Relaxed structures from a DFT study of Bi on Si's site at the Lomer edge dislocation in Si (Fd-3m)

They can include metastable forms and reference structures, such as a clean host or a free molecule. Learned potentials proposed many of the starting structures, and made any amorphous part.

The defect in the dipole's cell (BiSi559, charge +1), relaxed in r2SCAN:
560
Lattice="19.118 -19.3038 -1.9265 19.1181 19.3038 1.9234 0 0 15.3992" pbc="T T T"
Si 19.208 -17.245 0.001
Si 21.223 -15.865 -0.001
Si 17.408 -15.827 0.005
Si 15.893 -11.679 0
Si 19.629 -11.737 -0.001
Si 23.467 -11.735 -0.002
Si 12.126 -11.555 0
Si 25.447 -10.374 -0.001
Si 10.194 -10.291 -0.001
Si 14.049 -10.292 -0.001
Si 17.782 -10.319 -0.001
Si 21.551 -10.345 -0.002
Si 8.274 -6.473 -0.001
Si 12.113 -6.473 -0.001
Si 15.821 -6.311 -0.001
Si 19.521 -6.197 -0.001
Si 23.383 -6.174 0.001
Si 27.318 -6.072 0.016
Si 31.307 -6.072 0.016
Si 10.193 -5.239 -0.001
Si 6.492 -5.024 0
Si 13.895 -5.024 -0.001
Si 17.571 -4.816 -0.001
Si 21.383 -4.807 0
Si 25.27 -4.743 0.011
Si 33.355 -4.744 0.012
Si 9.003 -1.246 -0.001
Si 11.383 -1.246 0
Si 5.417 -0.766 0
Si 14.969 -0.765 -0.001
Si 1.553 -0.708 0.002
Si 18.834 -0.708 0
Si 22.697 -0.662 0.006
Si 35.927 -0.661 0.005
Si 26.594 -0.483 0.051
Si 32.031 -0.483 0.05
Si 29.312 -4.693 0.164
Si 18.857 -18.591 1.924
Si 17.586 -14.476 1.929
Si 21.397 -14.495 1.924
Si 19.537 -13.102 1.925
Si 23.397 -13.137 1.923
Si 15.827 -12.991 1.925
Si 10.194 -9.011 1.924
Si 14.048 -9.009 1.924
Si 17.779 -8.984 1.924
Si 21.546 -8.956 1.924
Si 25.437 -8.949 1.93
Si 29.312 -8.936 1.926
Si 8.262 -7.747 1.924
Si 12.125 -7.746 1.924
Si 15.891 -7.623 1.924
Si 19.623 -7.562 1.924
Si 23.463 -7.573 1.927
Si 27.363 -7.507 1.941
Si 10.193 -3.994 1.924
Si 6.585 -3.723 1.925
Si 13.802 -3.723 1.924
Si 17.382 -3.46 1.924
Si 21.204 -3.437 1.925
Si 25.144 -3.341 1.93
Si 33.481 -3.342 1.93
Si 8.505 -2.478 1.924
Si 11.881 -2.479 1.925
Si 4.99 -2.099 1.925
Si 15.396 -2.098 1.924
Si 19.188 -2.052 1.924
Si 23.04 -2.017 1.926
Si 35.584 -2.017 1.926
Si 27.035 -1.895 1.929
Si 31.59 -1.895 1.929
Si 7.941 1.894 1.925
Si 12.445 1.894 1.925
Si 3.943 2.022 1.926
Si 16.444 2.022 1.925
Si 20.298 2.059 1.926
Si 24.082 2.123 1.941
Si 34.543 2.124 1.94
Si 27.623 2.484 1.924
Si 31.002 2.483 1.925
Si 10.193 3.109 1.925
Si 6.047 3.342 1.925
Si 14.339 3.341 1.925
Si 18.283 3.439 1.925
Si 22.099 3.476 1.93
Si 25.698 3.727 1.924
Si 32.926 3.727 1.923
Si 29.313 3.998 1.924
Si 8.256 7.479 1.925
Si 12.132 7.479 1.925
Si 16.039 7.568 1.925
Si 19.878 7.566 1.925
Si 23.613 7.625 1.924
Si 27.381 7.748 1.924
Si 10.194 8.919 1.927
Si 14.058 8.929 1.926
Si 17.955 8.957 1.925
Si 21.723 8.986 1.924
Si 25.457 9.011 1.924
Si 23.684 12.992 1.923
Si 16.124 13.129 1.928
Si 19.984 13.107 1.925
Si 18.122 14.497 1.926
Si 21.934 14.487 1.924
Si 29.313 -3.104 1.963
Si 19.204 -17.247 3.848
Si 21.219 -15.867 3.847
Si 17.396 -15.838 3.848
Si 15.892 -11.678 3.849
Si 19.63 -11.735 3.848
Si 23.465 -11.738 3.85
Si 12.126 -11.554 3.849
Si 10.194 -10.29 3.849
Si 14.049 -10.292 3.849
Si 17.782 -10.319 3.849
Si 21.551 -10.345 3.849
Si 8.274 -6.473 3.849
Si 12.113 -6.472 3.849
Si 15.823 -6.311 3.849
Si 19.525 -6.195 3.848
Si 23.389 -6.168 3.849
Si 10.193 -5.238 3.849
Si 6.492 -5.024 3.849
Si 13.896 -5.024 3.849
Si 17.573 -4.816 3.849
Si 21.388 -4.807 3.849
Si 9.003 -1.246 3.849
Si 11.384 -1.246 3.849
Si 5.414 -0.766 3.85
Si 14.972 -0.765 3.849
Si 18.842 -0.709 3.849
Si 35.912 -0.663 3.849
Si 7.547 0.544 3.849
Si 12.839 0.544 3.849
Si 3.608 0.668 3.85
Si 16.778 0.668 3.849
Si 20.649 0.713 3.849
Si 24.519 0.771 3.85
Si 34.107 0.772 3.849
Si 28.121 1.246 3.846
Si 30.504 1.245 3.847
Si 10.193 4.569 3.849
Si 6.17 4.739 3.849
Si 14.217 4.738 3.85
Si 18.109 4.809 3.85
Si 25.608 5.027 3.849
Si 33.016 5.027 3.848
Si 16.108 6.166 3.85
Si 23.679 6.313 3.848
Si 27.392 6.474 3.849
Si 31.233 6.475 3.848
Si 21.726 10.32 3.849
Si 25.458 10.294 3.848
Si 19.882 11.741 3.85
Si 23.615 11.681 3.848
Si 22.123 15.843 3.849
Si 20.317 17.252 3.849
Si 25.444 -10.379 3.853
Si 27.344 -6.037 3.851
Si 31.28 -6.037 3.851
Si 25.281 -4.742 3.851
Si 33.344 -4.743 3.851
Si 29.312 -4.576 3.869
Si 1.546 -0.709 3.85
Si 22.712 -0.663 3.85
Si 26.657 -0.538 3.852
Si 31.968 -0.538 3.851
Si 21.92 4.827 3.854
Si 29.313 5.241 3.85
Si 8.232 6.032 3.85
Si 12.155 6.032 3.85
Si 19.969 6.201 3.851
Si 17.96 10.346 3.85
Si 14.069 10.355 3.857
Si 16.043 11.729 3.854
Si 12.143 11.797 3.868
Si 18.302 15.867 3.85
Si 18.857 -18.591 5.772
Si 17.586 -14.477 5.768
Si 21.396 -14.497 5.772
Si 19.536 -13.103 5.77
Si 23.395 -13.141 5.772
Si 15.827 -12.991 5.773
Si 10.194 -9.011 5.774
Si 14.048 -9.009 5.774
Si 17.78 -8.984 5.773
Si 21.548 -8.955 5.773
Si 25.444 -8.938 5.772
Si 29.312 -8.929 5.772
Si 8.262 -7.747 5.774
Si 12.125 -7.746 5.774
Si 15.891 -7.622 5.773
Si 19.624 -7.562 5.773
Si 23.465 -7.571 5.772
Si 27.372 -7.489 5.772
Si 10.193 -3.993 5.774
Si 6.584 -3.723 5.774
Si 13.803 -3.723 5.774
Si 17.384 -3.46 5.773
Si 21.209 -3.436 5.773
Si 25.155 -3.34 5.772
Si 33.47 -3.34 5.772
Si 29.313 -3.104 5.772
Si 8.505 -2.478 5.774
Si 11.882 -2.479 5.774
Si 4.989 -2.099 5.775
Si 15.397 -2.098 5.773
Si 19.192 -2.053 5.773
Si 23.048 -2.019 5.773
Si 35.576 -2.019 5.772
Si 27.051 -1.894 5.773
Si 31.574 -1.894 5.772
Si 7.94 1.893 5.774
Si 12.446 1.893 5.774
Si 3.941 2.021 5.774
Si 16.447 2.021 5.773
Si 20.303 2.057 5.773
Si 24.099 2.105 5.773
Si 34.526 2.106 5.771
Si 27.622 2.479 5.772
Si 31.003 2.478 5.773
Si 10.193 3.108 5.774
Si 6.046 3.341 5.774
Si 14.341 3.34 5.774
Si 18.286 3.437 5.773
Si 22.111 3.464 5.773
Si 25.7 3.724 5.773
Si 32.925 3.724 5.772
Si 29.313 3.991 5.772
Si 8.256 7.479 5.775
Si 12.131 7.478 5.776
Si 16.041 7.565 5.776
Si 19.877 7.568 5.774
Si 23.614 7.625 5.773
Si 27.381 7.749 5.773
Si 10.194 8.92 5.777
Si 14.061 8.924 5.779
Si 17.954 8.957 5.775
Si 21.724 8.985 5.773
Si 25.457 9.011 5.773
Si 23.683 12.993 5.773
Si 16.117 13.135 5.776
Si 19.98 13.108 5.774
Si 18.117 14.497 5.775
Si 21.931 14.487 5.774
Si 19.207 -17.246 7.695
Si 21.222 -15.866 7.697
Si 17.407 -15.827 7.691
Si 15.893 -11.679 7.698
Si 19.628 -11.738 7.696
Si 23.464 -11.739 7.695
Si 12.126 -11.555 7.698
Si 25.444 -10.38 7.692
Si 10.194 -10.291 7.699
Si 14.049 -10.293 7.698
Si 17.782 -10.319 7.698
Si 21.55 -10.347 7.696
Si 8.274 -6.473 7.699
Si 12.113 -6.472 7.699
Si 15.823 -6.311 7.698
Si 19.525 -6.195 7.697
Si 23.389 -6.168 7.696
Si 27.344 -6.037 7.693
Si 31.28 -6.037 7.694
Si 10.193 -5.238 7.699
Si 6.492 -5.024 7.699
Si 13.896 -5.023 7.698
Si 17.573 -4.816 7.698
Si 21.388 -4.807 7.696
Si 25.281 -4.742 7.693
Si 33.344 -4.743 7.694
Si 29.312 -4.576 7.676
Si 9.003 -1.246 7.698
Si 11.384 -1.246 7.699
Si 5.414 -0.766 7.699
Si 14.972 -0.765 7.698
Si 1.546 -0.709 7.699
Si 18.842 -0.709 7.697
Si 22.712 -0.663 7.695
Si 35.912 -0.663 7.694
Si 26.657 -0.538 7.694
Si 31.968 -0.538 7.693
Si 7.547 0.544 7.699
Si 12.839 0.544 7.699
Si 3.608 0.668 7.699
Si 16.779 0.668 7.698
Si 20.649 0.713 7.697
Si 24.518 0.771 7.696
Si 34.107 0.772 7.695
Si 28.121 1.246 7.698
Si 30.504 1.245 7.698
Si 10.193 4.568 7.699
Si 6.17 4.738 7.699
Si 14.217 4.737 7.699
Si 18.11 4.807 7.698
Si 21.921 4.826 7.693
Si 25.608 5.027 7.696
Si 33.016 5.027 7.696
Si 29.313 5.241 7.695
Si 8.232 6.03 7.699
Si 12.155 6.03 7.699
Si 16.11 6.162 7.699
Si 19.97 6.2 7.696
Si 23.679 6.313 7.697
Si 27.392 6.474 7.696
Si 31.233 6.475 7.696
Si 17.958 10.347 7.699
Si 21.726 10.32 7.698
Si 25.458 10.294 7.698
Si 14.062 10.365 7.699
Si 16.041 11.732 7.699
Si 19.881 11.741 7.698
Si 23.614 11.681 7.698
Si 12.134 11.815 7.699
Si 22.121 15.843 7.698
Si 18.297 15.868 7.699
Si 20.313 17.251 7.698
Si 18.867 -18.588 9.621
Si 17.586 -14.477 9.621
Si 21.397 -14.496 9.622
Si 19.537 -13.102 9.622
Si 23.397 -13.137 9.622
Si 15.828 -12.99 9.623
Si 10.194 -9.012 9.623
Si 14.048 -9.01 9.623
Si 17.779 -8.984 9.623
Si 21.545 -8.957 9.621
Si 25.436 -8.949 9.615
Si 29.312 -8.936 9.619
Si 8.262 -7.747 9.624
Si 12.125 -7.747 9.623
Si 15.891 -7.623 9.623
Si 19.623 -7.562 9.621
Si 23.463 -7.574 9.618
Si 27.363 -7.507 9.603
Si 10.193 -3.993 9.624
Si 6.585 -3.723 9.624
Si 13.802 -3.723 9.623
Si 17.381 -3.46 9.622
Si 21.204 -3.437 9.621
Si 25.144 -3.341 9.614
Si 33.481 -3.342 9.615
Si 29.313 -3.104 9.581
Si 8.505 -2.478 9.623
Si 11.881 -2.479 9.624
Si 4.991 -2.099 9.624
Si 15.396 -2.098 9.623
Si 19.188 -2.052 9.622
Si 23.04 -2.017 9.619
Si 35.584 -2.017 9.618
Si 27.035 -1.895 9.616
Si 31.59 -1.895 9.616
Si 7.941 1.894 9.623
Si 12.445 1.893 9.623
Si 3.943 2.021 9.623
Si 16.444 2.022 9.623
Si 20.299 2.058 9.62
Si 24.082 2.123 9.605
Si 34.543 2.124 9.604
Si 27.623 2.484 9.62
Si 31.002 2.483 9.621
Si 10.193 3.108 9.624
Si 6.047 3.341 9.623
Si 14.339 3.341 9.624
Si 18.284 3.438 9.623
Si 22.099 3.476 9.617
Si 25.698 3.727 9.621
Si 32.926 3.727 9.621
Si 29.313 3.998 9.621
Si 8.256 7.478 9.622
Si 12.132 7.478 9.622
Si 16.041 7.564 9.622
Si 19.879 7.565 9.622
Si 23.613 7.625 9.622
Si 27.381 7.748 9.622
Si 10.194 8.92 9.62
Si 14.062 8.924 9.619
Si 17.956 8.956 9.622
Si 21.724 8.985 9.622
Si 25.457 9.01 9.622
Si 23.683 12.993 9.622
Si 16.117 13.135 9.622
Si 19.981 13.108 9.623
Si 18.118 14.497 9.622
Si 21.932 14.487 9.623
Si 29.312 -4.693 11.38
Si 19.207 -17.245 11.548
Si 21.222 -15.865 11.548
Si 17.405 -15.828 11.548
Si 15.893 -11.678 11.548
Si 19.629 -11.738 11.547
Si 23.467 -11.736 11.547
Si 12.126 -11.555 11.548
Si 25.447 -10.375 11.546
Si 10.194 -10.291 11.548
Si 14.05 -10.292 11.548
Si 17.783 -10.318 11.548
Si 21.551 -10.345 11.547
Si 8.274 -6.474 11.549
Si 12.113 -6.473 11.548
Si 15.821 -6.312 11.548
Si 19.521 -6.197 11.547
Si 23.383 -6.174 11.543
Si 27.318 -6.072 11.528
Si 31.307 -6.072 11.529
Si 10.193 -5.239 11.548
Si 6.492 -5.024 11.548
Si 13.895 -5.024 11.548
Si 17.571 -4.816 11.547
Si 21.383 -4.807 11.545
Si 25.27 -4.744 11.533
Si 33.355 -4.744 11.533
Si 9.003 -1.246 11.548
Si 11.384 -1.246 11.549
Si 5.417 -0.766 11.549
Si 14.969 -0.765 11.547
Si 1.553 -0.708 11.548
Si 18.834 -0.708 11.546
Si 22.697 -0.662 11.54
Si 35.927 -0.661 11.539
Si 26.594 -0.483 11.495
Si 32.031 -0.483 11.494
Si 7.549 0.545 11.549
Si 12.837 0.545 11.548
Si 3.612 0.669 11.549
Si 16.774 0.67 11.547
Si 20.639 0.716 11.546
Si 24.476 0.805 11.53
Si 34.149 0.806 11.529
Si 28.117 1.251 11.548
Si 30.507 1.251 11.549
Si 10.193 4.569 11.548
Si 6.17 4.739 11.548
Si 14.217 4.738 11.549
Si 18.109 4.808 11.548
Si 21.921 4.826 11.546
Si 25.606 5.028 11.546
Si 33.018 5.028 11.546
Si 29.313 5.242 11.547
Si 8.232 6.032 11.548
Si 12.155 6.032 11.548
Si 16.108 6.166 11.549
Si 19.97 6.201 11.548
Si 23.678 6.314 11.547
Si 27.391 6.474 11.547
Si 31.234 6.475 11.546
Si 17.961 10.345 11.547
Si 21.726 10.32 11.547
Si 25.458 10.293 11.547
Si 14.07 10.355 11.541
Si 16.043 11.729 11.544
Si 19.883 11.741 11.547
Si 23.615 11.681 11.547
Si 12.143 11.796 11.53
Si 22.124 15.843 11.548
Si 18.302 15.867 11.547
Si 20.317 17.252 11.547
Si 18.867 -18.587 13.475
Si 17.586 -14.477 13.475
Si 21.397 -14.495 13.473
Si 19.537 -13.102 13.473
Si 23.397 -13.137 13.472
Si 15.828 -12.99 13.474
Si 10.194 -9.012 13.473
Si 14.048 -9.01 13.473
Si 17.78 -8.984 13.473
Si 21.547 -8.956 13.472
Si 25.442 -8.94 13.472
Si 29.312 -8.938 13.472
Si 8.262 -7.747 13.474
Si 12.125 -7.747 13.473
Si 15.891 -7.623 13.473
Si 19.623 -7.562 13.472
Si 23.465 -7.571 13.472
Si 27.375 -7.497 13.472
Si 10.193 -3.994 13.473
Si 6.588 -3.725 13.474
Si 13.799 -3.724 13.473
Si 17.372 -3.462 13.473
Si 21.178 -3.441 13.472
Si 25.062 -3.371 13.471
Si 33.562 -3.372 13.472
Bi 29.313 -2.98 13.472
Si 8.507 -2.478 13.473
Si 11.88 -2.479 13.474
Si 4.996 -2.098 13.474
Si 15.39 -2.097 13.473
Si 19.173 -2.05 13.473
Si 22.997 -2.01 13.472
Si 35.626 -2.009 13.472
Si 26.751 -1.746 13.472
Si 31.872 -1.747 13.472
Si 7.941 1.894 13.474
Si 12.445 1.894 13.474
Si 3.943 2.022 13.474
Si 16.444 2.022 13.473
Si 20.299 2.058 13.473
Si 24.086 2.12 13.473
Si 34.539 2.121 13.471
Si 27.621 2.485 13.472
Si 31.004 2.484 13.472
Si 10.193 3.109 13.474
Si 6.047 3.342 13.474
Si 14.339 3.342 13.474
Si 18.283 3.439 13.473
Si 22.101 3.475 13.473
Si 25.697 3.729 13.472
Si 32.927 3.729 13.472
Si 29.313 3.997 13.472
Si 8.256 7.479 13.473
Si 12.132 7.479 13.473
Si 16.039 7.567 13.474
Si 19.878 7.566 13.473
Si 23.612 7.625 13.472
Si 27.38 7.748 13.472
Si 10.194 8.919 13.471
Si 14.058 8.929 13.472
Si 17.955 8.957 13.473
Si 21.723 8.986 13.472
Si 25.456 9.011 13.473
Si 23.684 12.992 13.472
Si 16.124 13.128 13.47
Si 19.984 13.106 13.472
Si 18.123 14.497 13.471
Si 21.934 14.487 13.473
Si 7.549 0.545 15.399
Si 12.837 0.545 15.399
Si 3.613 0.669 15.4
Si 16.774 0.67 15.399
Si 20.639 0.717 15.4
Si 24.476 0.805 15.415
Si 34.149 0.806 15.414
Si 28.117 1.251 15.395
Si 30.507 1.251 15.396
Si 10.193 4.57 15.399
Si 6.17 4.739 15.399
Si 14.217 4.739 15.399
Si 18.109 4.809 15.399
Si 21.921 4.826 15.4
Si 25.606 5.028 15.399
Si 33.018 5.028 15.398
Si 29.313 5.242 15.398
Si 8.232 6.032 15.399
Si 12.155 6.032 15.399
Si 16.108 6.166 15.399
Si 19.97 6.201 15.399
Si 23.678 6.314 15.398
Si 27.391 6.475 15.397
Si 31.234 6.475 15.397
Si 17.959 10.346 15.399
Si 21.726 10.32 15.398
Si 25.458 10.293 15.398
Si 14.064 10.363 15.399
Si 16.041 11.732 15.399
Si 19.882 11.741 15.398
Si 23.615 11.681 15.397
Si 12.131 11.807 15.399
Si 22.133 15.841 15.398
Si 18.328 15.862 15.398
Si 20.332 17.254 15.398
